Relaxed structures from a DFT study of these cases:
- Cl in place of one Si atom in the top plane of the Si-terminated hexagonal MoSi2(10-11) surface
- Cl in place of one Si atom 0.6 Å below the Si-terminated hexagonal MoSi2(10-11) surface
- Cl in place of one Si atom 4.5 Å below the Si-terminated hexagonal MoSi2(10-11) surface

They can include metastable forms, forms that only their symmetry keeps from distorting, and reference structures, such as a clean host or a free molecule. Many lattices were held, and may come from another functional. Learned potentials proposed many of the starting structures, and made any amorphous part.

A slab (1 Cl, 18 Mo and 39 Si atoms), relaxed in rev-vdW-DF2 with the first 18 atoms held:
58
Lattice="8.0505 0 0 -2.6412 8.8361 0 0 0 23.8" pbc="T T F"
Si 4.406 2.539 5.5
Si 6.859 3.272 5.518
Si 3.085 6.957 5.5
Si 5.538 7.69 5.518
Si 1.932 0.578 6.096
Si 0.611 4.996 6.096
Mo 4.406 0.114 6.648
Si 6.879 0.835 6.639
Mo 3.085 4.532 6.648
Si 5.559 5.253 6.639
Mo 0.622 2.592 7.217
Mo -0.699 7.01 7.217
Si 3.085 2.107 7.795
Mo 5.548 2.862 7.786
Si 1.764 6.525 7.795
Mo 4.228 7.28 7.786
Si 0.632 0.189 8.338
Si -0.689 4.607 8.338
Si 5.502 0.48 8.892
Si 1.744 4.175 8.876
Si 4.175 4.891 8.901
Si 0.429 8.593 8.868
Si 7.311 2.188 9.51
Si 5.984 6.599 9.5
Si 4.206 2.435 10.047
Si 2.879 6.864 10.046
Mo 1.731 1.721 10.07
Mo 0.404 6.136 10.065
Mo 5.983 4.201 10.621
Mo 4.66 8.631 10.615
Mo 4.19 0.035 11.172
Mo 2.847 4.463 11.195
Si -0.914 8.131 11.196
Si 0.396 3.701 11.256
Si 4.63 6.192 11.748
Si 5.964 1.78 11.763
Si 0.332 1.34 12.346
Si -0.974 5.784 12.3
Si 2.779 2.109 12.379
Si 1.51 6.492 12.378
Si 4.627 3.812 12.959
Si 3.292 8.252 13.036
Mo 7.052 3.32 13.428
Mo -2.304 7.735 13.352
Si 0.149 8.462 13.51
Si 1.455 4.021 13.638
Mo 4.575 1.354 13.999
Mo 3.333 5.787 14.081
Mo 1.468 1.571 14.538
Mo 0.112 6.1 14.49
Si 5.803 5.278 14.711
Si 7.053 1.033 14.914
Si 1.905 7.804 15.149
Si 3.367 3.333 15.159
Si 4.526 7.509 15.687
Si -1.177 7.992 15.715
Si 5.798 2.9 15.85
Cl 1.902 2.829 16.768

A slab (1 Cl, 18 Mo and 39 Si atoms), relaxed in rev-vdW-DF2 with the first 18 atoms held:
58
Lattice="8.0505 0 0 -2.6412 8.8361 0 0 0 23.8" pbc="T T F"
Si 4.406 2.539 5.5
Si 6.859 3.272 5.518
Si 3.085 6.957 5.5
Si 5.538 7.69 5.518
Si 1.932 0.578 6.096
Si 0.611 4.996 6.096
Mo 4.406 0.114 6.648
Si 6.879 0.835 6.639
Mo 3.085 4.532 6.648
Si 5.559 5.253 6.639
Mo 0.622 2.592 7.217
Mo -0.699 7.01 7.217
Si 3.085 2.107 7.795
Mo 5.548 2.862 7.786
Si 1.764 6.525 7.795
Mo 4.228 7.28 7.786
Si 0.632 0.189 8.338
Si -0.689 4.607 8.338
Si 5.499 0.48 8.893
Si 1.745 4.174 8.875
Si 4.175 4.895 8.9
Si 0.426 8.593 8.869
Si 7.312 2.187 9.505
Si 5.986 6.599 9.499
Si 4.203 2.441 10.046
Mo 1.73 1.717 10.068
Mo 0.406 6.138 10.071
Si 2.876 6.862 10.05
Mo 5.987 4.207 10.605
Mo 4.653 8.626 10.614
Mo 4.177 0.038 11.178
Si 0.405 3.708 11.246
Mo 2.851 4.462 11.191
Si -0.922 8.126 11.206
Si 5.958 1.781 11.743
Si 4.637 6.182 11.739
Si 0.338 1.347 12.328
Si -0.972 5.77 12.326
Si 2.781 2.111 12.386
Si 1.484 6.5 12.404
Si 4.585 3.798 13.011
Si 3.275 8.235 13.012
Mo 7.035 3.319 13.377
Mo 5.73 7.73 13.363
Si 0.133 8.483 13.53
Si 1.436 4.039 13.646
Mo 4.588 1.36 14.014
Mo 3.33 5.779 14.058
Mo 1.43 1.604 14.526
Mo 0.095 6.121 14.611
Si 5.775 5.306 14.698
Si 7.07 0.979 14.806
Si 3.256 3.287 15.177
Si 1.95 7.818 15.166
Si 5.86 2.948 15.715
Si 4.493 7.447 15.711
Si -1.231 8.074 15.752
Cl 0.455 4.888 16.659

A slab (1 Cl, 18 Mo and 39 Si atoms), relaxed in rev-vdW-DF2 with the first 18 atoms held:
58
Lattice="8.0505 0 0 -2.6412 8.8361 0 0 0 23.8" pbc="T T F"
Si 4.406 2.539 5.5
Si 6.859 3.272 5.518
Si 3.085 6.957 5.5
Si 5.538 7.69 5.518
Si 1.932 0.578 6.096
Si 0.611 4.996 6.096
Mo 4.406 0.114 6.648
Si 6.879 0.835 6.639
Mo 3.085 4.532 6.648
Si 5.559 5.253 6.639
Mo 0.622 2.592 7.217
Mo -0.699 7.01 7.217
Si 3.085 2.107 7.795
Mo 5.548 2.862 7.786
Si 1.764 6.525 7.795
Mo 4.228 7.28 7.786
Si 0.632 0.189 8.338
Si -0.689 4.607 8.338
Si 5.5 0.482 8.893
Si 1.745 4.174 8.875
Si 4.176 4.892 8.899
Si 0.429 8.594 8.868
Si 7.312 2.189 9.509
Si 5.986 6.599 9.498
Si 2.88 6.865 10.043
Mo 1.732 1.721 10.07
Si 4.208 2.441 10.05
Mo 0.405 6.138 10.068
Mo 5.987 4.202 10.618
Mo 4.657 8.631 10.61
Mo 4.185 0.037 11.178
Mo 2.854 4.469 11.191
Si -0.918 8.125 11.199
Si 0.409 3.708 11.255
Si 4.641 6.188 11.731
Si 5.962 1.792 11.759
Si 0.342 1.343 12.33
Si -0.969 5.767 12.311
Si 2.79 2.117 12.382
Si 1.502 6.495 12.379
Si 4.582 3.809 13.016
Si 3.282 8.233 13.005
Mo -0.991 3.322 13.438
Mo 5.732 7.725 13.358
Si 0.144 8.479 13.502
Si 1.454 4.035 13.655
Mo 4.589 1.357 14.023
Mo 3.308 5.791 14.083
Mo 1.464 1.593 14.51
Mo 0.117 6.132 14.511
Si 7.099 0.906 14.737
Si 5.787 5.368 14.696
Si 1.931 7.802 15.144
Si 3.229 3.291 15.222
Si 5.722 3.019 15.626
Si 4.526 7.5 15.736
Si -1.179 8.041 15.73
Cl 6.294 2.827 17.618

A slab (1 Cl, 18 Mo and 39 Si atoms), relaxed in rev-vdW-DF2 with the first 18 atoms held:
58
Lattice="8.0505 0 0 -2.6412 8.8361 0 0 0 23.8" pbc="T T F"
Si 4.406 2.539 5.5
Si 6.859 3.272 5.518
Si 3.085 6.957 5.5
Si 5.538 7.69 5.518
Si 1.932 0.578 6.096
Si 0.611 4.996 6.096
Mo 4.406 0.114 6.648
Si 6.879 0.835 6.639
Mo 3.085 4.532 6.648
Si 5.559 5.253 6.639
Mo 0.622 2.592 7.217
Mo -0.699 7.01 7.217
Si 3.085 2.107 7.795
Mo 5.548 2.862 7.786
Si 1.764 6.525 7.795
Mo 4.228 7.28 7.786
Si 0.632 0.189 8.338
Si -0.689 4.607 8.338
Si 5.498 0.483 8.893
Si 1.744 4.171 8.877
Si 4.178 4.887 8.894
Si 0.426 8.598 8.863
Si 7.307 2.19 9.52
Si 5.98 6.595 9.499
Si 2.879 6.862 10.036
Mo 1.726 1.722 10.082
Si 4.208 2.434 10.054
Mo 0.396 6.127 10.066
Mo 5.971 4.2 10.643
Mo 4.657 8.627 10.61
Mo 4.175 0.034 11.161
Mo 2.862 4.457 11.178
Si -0.926 8.126 11.191
Si 0.399 3.71 11.271
Si 4.632 6.2 11.726
Si 5.953 1.783 11.779
Si 0.344 1.352 12.338
Si -0.971 5.764 12.324
Si 1.477 6.502 12.343
Si 2.808 2.105 12.405
Si 3.283 8.245 12.984
Si 4.573 3.803 13.088
Mo -2.311 7.751 13.368
Mo -0.967 3.314 13.461
Si 0.149 8.43 13.477
Si 1.621 4.027 13.572
Mo 4.578 1.281 14.014
Mo 3.269 5.898 13.995
Mo 0.12 6.048 14.541
Mo 1.463 1.631 14.587
Si 5.661 5.449 14.638
Si 7.091 0.995 14.765
Si 1.893 7.747 15.109
Si 0.537 3.688 15.698
Si 4.477 7.573 15.717
Si -1.177 8.032 15.714
Cl 3.471 2.217 15.998
Si 6.356 3.86 16.144

A slab (1 Cl, 18 Mo and 39 Si atoms), relaxed in rev-vdW-DF2 with the first 18 atoms held:
58
Lattice="8.0505 0 0 -2.6412 8.8361 0 0 0 23.8" pbc="T T F"
Si 4.406 2.539 5.5
Si 6.859 3.272 5.518
Si 3.085 6.957 5.5
Si 5.538 7.69 5.518
Si 1.932 0.578 6.096
Si 0.611 4.996 6.096
Mo 4.406 0.114 6.648
Si 6.879 0.835 6.639
Mo 3.085 4.532 6.648
Si 5.559 5.253 6.639
Mo 0.622 2.592 7.217
Mo -0.699 7.01 7.217
Si 3.085 2.107 7.795
Mo 5.548 2.862 7.786
Si 1.764 6.525 7.795
Mo 4.228 7.28 7.786
Si 0.632 0.189 8.338
Si -0.689 4.607 8.338
Si 5.498 0.487 8.895
Si 1.745 4.171 8.877
Si 4.174 4.89 8.896
Si 0.427 8.596 8.873
Si 7.314 2.193 9.511
Si 5.984 6.593 9.495
Si 2.879 6.857 10.046
Mo 1.727 1.714 10.075
Si 4.197 2.44 10.059
Mo 0.406 6.136 10.072
Mo 5.978 4.204 10.612
Mo 4.65 8.621 10.602
Mo 4.177 0.055 11.197
Mo 2.868 4.448 11.179
Si -0.926 8.121 11.195
Si 0.424 3.718 11.259
Si 5.961 1.79 11.735
Si 4.634 6.189 11.727
Si 0.341 1.347 12.303
Si -0.988 5.751 12.329
Si 2.812 2.104 12.433
Si 1.462 6.492 12.369
Si 3.258 8.24 12.997
Si 4.556 3.805 13.107
Mo -0.975 3.303 13.363
Mo 5.724 7.746 13.355
Si 0.129 8.439 13.501
Si 1.591 4.008 13.679
Mo 3.278 5.873 13.985
Mo 4.617 1.341 14.144
Mo 0.088 6.045 14.548
Mo 1.385 1.601 14.586
Si 7.077 0.915 14.72
Si 5.695 5.347 14.788
Si 1.905 7.723 15.143
Si 5.909 3.142 15.729
Si 0.19 3.609 15.713
Si 4.47 7.464 15.713
Si -1.222 7.977 15.722
Cl 3.226 2.046 16.132

A slab (1 Cl, 18 Mo and 39 Si atoms), relaxed in rev-vdW-DF2 with the first 18 atoms held:
58
Lattice="8.0505 0 0 -2.6412 8.8361 0 0 0 23.8" pbc="T T F"
Si 4.406 2.539 5.5
Si 6.859 3.272 5.518
Si 3.085 6.957 5.5
Si 5.538 7.69 5.518
Si 1.932 0.578 6.096
Si 0.611 4.996 6.096
Mo 4.406 0.114 6.648
Si 6.879 0.835 6.639
Mo 3.085 4.532 6.648
Si 5.559 5.253 6.639
Mo 0.622 2.592 7.217
Mo -0.699 7.01 7.217
Si 3.085 2.107 7.795
Mo 5.548 2.862 7.786
Si 1.764 6.525 7.795
Mo 4.228 7.28 7.786
Si 0.632 0.189 8.338
Si -0.689 4.607 8.338
Si 5.5 0.48 8.893
Si 1.745 4.175 8.86
Si 4.175 4.891 8.9
Si 0.426 8.599 8.863
Si 7.29 2.18 9.528
Si 5.978 6.587 9.508
Mo 1.724 1.727 10.079
Si 4.227 2.429 10.053
Mo 0.404 6.13 10.063
Si 2.872 6.898 10.052
Mo 5.975 4.206 10.645
Mo 4.69 8.635 10.579
Mo 4.127 0.049 11.144
Si 0.375 3.68 11.214
Mo 2.843 4.447 11.152
Si -0.946 8.115 11.196
Si 4.581 6.271 11.739
Si 5.985 1.645 11.839
Si -0.925 5.784 12.309
Si 1.599 6.604 12.335
Si 0.327 1.293 12.423
Si 2.794 2.083 12.371
Si 4.601 3.797 12.934
Si 1.52 4.084 13.423
Mo -2.238 7.699 13.425
Si 0.238 8.435 13.414
Mo -0.984 3.349 13.464
Mo 3.314 5.761 13.943
Mo 4.577 1.42 14.027
Mo 0.208 6.109 14.539
Cl 3.579 8.181 14.453
Mo 1.488 1.693 14.617
Si 5.82 5.405 14.578
Si 3.309 3.439 15.107
Si 7.165 1.743 15.511
Si 0.501 3.842 15.666
Si 0.902 8.612 15.694
Si -1.364 7.917 15.789
Si 5.624 3.398 15.968
Si -1.167 5.646 16.818

A slab (1 Cl, 18 Mo and 39 Si atoms), relaxed in rev-vdW-DF2 with the first 18 atoms held:
58
Lattice="8.0505 0 0 -2.6412 8.8361 0 0 0 23.8" pbc="T T F"
Si 4.406 2.539 5.5
Si 6.859 3.272 5.518
Si 3.085 6.957 5.5
Si 5.538 7.69 5.518
Si 1.932 0.578 6.096
Si 0.611 4.996 6.096
Mo 4.406 0.114 6.648
Si 6.879 0.835 6.639
Mo 3.085 4.532 6.648
Si 5.559 5.253 6.639
Mo 0.622 2.592 7.217
Mo -0.699 7.01 7.217
Si 3.085 2.107 7.795
Mo 5.548 2.862 7.786
Si 1.764 6.525 7.795
Mo 4.228 7.28 7.786
Si 0.632 0.189 8.338
Si -0.689 4.607 8.338
Si 5.498 0.48 8.891
Si 1.744 4.178 8.867
Si 4.173 4.894 8.9
Si 0.426 8.596 8.858
Si 7.288 2.182 9.526
Si 5.976 6.579 9.507
Si 4.23 2.425 10.047
Mo 1.723 1.733 10.065
Mo 0.401 6.128 10.069
Si 2.867 6.897 10.066
Mo 4.692 8.63 10.576
Mo 5.968 4.197 10.66
Mo 4.119 0.041 11.138
Si 0.371 3.68 11.221
Mo 2.841 4.476 11.163
Si -0.947 8.102 11.172
Si 5.978 1.656 11.837
Si 4.591 6.26 11.753
Si 2.786 2.14 12.326
Si -0.939 5.766 12.335
Si 0.333 1.288 12.401
Si 1.597 6.592 12.399
Si 4.618 3.829 12.954
Si 1.526 4.157 13.432
Mo -2.281 7.7 13.407
Si 0.186 8.438 13.377
Mo -0.928 3.302 13.495
Mo 4.488 1.416 13.97
Mo 3.415 5.833 14.059
Cl 3.565 8.4 14.332
Mo 1.561 1.693 14.534
Mo 0.153 6.169 14.558
Si 5.939 5.134 14.755
Si 3.227 3.504 15.146
Si 5.571 2.9 15.694
Si -1.38 8.228 15.665
Si 0.989 8.458 15.662
Si 0.623 3.972 15.782
Si -0.467 1.892 15.936
Si 4.955 6.688 16.153

A slab (1 Cl, 18 Mo and 39 Si atoms), relaxed in rev-vdW-DF2 with the first 18 atoms held:
58
Lattice="8.0505 0 0 -2.6412 8.8361 0 0 0 23.8" pbc="T T F"
Si 4.406 2.539 5.5
Si 6.859 3.272 5.518
Si 3.085 6.957 5.5
Si 5.538 7.69 5.518
Si 1.932 0.578 6.096
Si 0.611 4.996 6.096
Mo 4.406 0.114 6.648
Si 6.879 0.835 6.639
Mo 3.085 4.532 6.648
Si 5.559 5.253 6.639
Mo 0.622 2.592 7.217
Mo -0.699 7.01 7.217
Si 3.085 2.107 7.795
Mo 5.548 2.862 7.786
Si 1.764 6.525 7.795
Mo 4.228 7.28 7.786
Si 0.632 0.189 8.338
Si -0.689 4.607 8.338
Si 1.762 4.207 8.831
Si 5.501 0.454 8.892
Si 4.185 4.897 8.902
Si 0.431 8.579 8.893
Si 7.268 2.144 9.445
Si 6 6.6 9.505
Si 4.231 2.418 10.043
Mo 0.439 6.201 10.042
Si 2.905 6.873 10.044
Mo 1.761 1.716 10.11
Mo 5.916 4.216 10.609
Mo 4.699 8.629 10.616
Mo 4.231 0.049 11.218
Mo 2.88 4.455 11.161
Si -0.881 8.12 11.224
Cl 0.62 3.602 11.373
Si 6.013 1.786 11.739
Si 4.659 6.19 11.743
Si -0.947 5.768 12.329
Si 0.363 1.207 12.426
Si 2.888 2.055 12.428
Si 1.536 6.491 12.396
Si 4.631 3.824 13.019
Si 3.325 8.221 13.043
Mo -0.932 3.322 13.369
Mo -2.272 7.707 13.397
Si 0.214 8.457 13.552
Si 1.551 4.066 13.947
Mo 4.692 1.359 14.073
Mo 3.357 5.785 14.094
Mo 1.485 1.639 14.573
Mo 0.169 6.067 14.573
Si 7.136 0.873 14.84
Si 5.825 5.333 14.798
Si 1.98 7.766 15.201
Si 3.414 3.283 15.266
Si 5.858 3.02 15.719
Si 4.551 7.456 15.788
Si -1.146 8.016 15.771
Si 0.098 3.57 15.876
